Relaxed point defects in Y6Cu23 (Fm-3m)

Each is one defect in a periodic cell, named by the atoms that it adds and removes. Nearby atoms may have rearranged, and its site needn't be the most stable one. Unless it was free, the lattice is the bulk crystal's, which may come from another functional.

One interstitial H atom (Cu23HY6, net moment 1 μB), relaxed in r2SCAN with the lattice free:
30
Lattice="6.0213 0 -6.0213 -6.0213 -6.0213 0 0 6.0213 -6.0213" pbc="T T T"
Cu 2.089 2.101 -9.95
Cu 3.909 3.921 -9.95
Y -0.011 0 -9.466
Cu 2.999 0 -9.04
Cu 6.01 3.011 -9.04
Cu 3.909 2.101 -8.13
Cu 2.089 3.921 -8.13
Cu -1.492 -1.481 -7.51
Cu 1.47 -1.481 -7.51
Cu -1.492 1.481 -7.51
Cu 1.47 1.481 -7.51
Y -0.011 -3.436 -6.029
Cu 2.999 -3.01 -6.029
Y -3.448 0 -6.029
Cu -0.011 0 -6.029
Y 3.426 0 -6.029
H 6.01 0 -6.029
Cu 2.999 3.011 -6.029
Y -0.011 3.437 -6.029
Cu -1.492 -1.481 -4.548
Cu 1.47 -1.481 -4.548
Cu -1.492 1.481 -4.548
Cu 1.47 1.481 -4.548
Cu -2.112 -3.92 -3.928
Cu -3.932 -2.1 -3.928
Cu -0.011 -3.01 -3.018
Cu 2.999 0 -3.018
Y -0.011 0 -2.592
Cu -3.932 -3.92 -2.108
Cu -2.112 -2.1 -2.108
